Relaxed structures from a DFT study of a free-standing (110) film of 3 cation layers cut from zinc blende (F-43m) ZnO; indexed on a 4.5 × 4.5 × 4.5 Å cell, bare

They can include metastable forms, forms that only their symmetry keeps from distorting, and reference structures, such as a clean host or a free molecule. Many lattices were held, and may come from another functional. Learned potentials proposed many of the starting structures, and made any amorphous part.

A film (3 O and 3 Zn atoms), relaxed in r2SCAN+rVV10:
6
Lattice="3.2141 0 0 0 4.5455 0 0 0 17.2" pbc="T T F"
O 1.609 3.49 6.989
Zn 0.002 4.387 7.18
O 0 1.21 8.6
Zn 1.607 2.328 8.6
Zn 3.213 4.386 10.02
O 1.606 3.49 10.211
